Relaxed surfaces of TmAsS (Pnma)

Miller indices refer to the conventional cell with roughly a = 16.7 Å, b = 3.8 Å, c = 3.8 Å. A slab's termination, or an adsorbate's site, needn't be the most stable one. Unless it was free, the lattice is the bulk crystal's, which may come from another functional.

A (100) slab (4 As, 4 S and 4 Tm atoms), relaxed in r2SCAN+rVV10:
12
Lattice="3.7532 0 0 0 3.774 0 0 0 29.859" pbc="T T F"
S 0.938 0.962 7.571
Tm 2.815 2.853 8.376
As 2.815 0.994 10.77
As 0.938 2.783 10.775
Tm 0.938 0.92 13.191
S 2.815 2.811 13.885
S 0.938 0.924 15.974
Tm 2.815 2.807 16.668
As 2.815 0.896 19.083
As 0.938 2.881 19.089
Tm 0.938 0.966 21.483
S 2.815 2.849 22.288
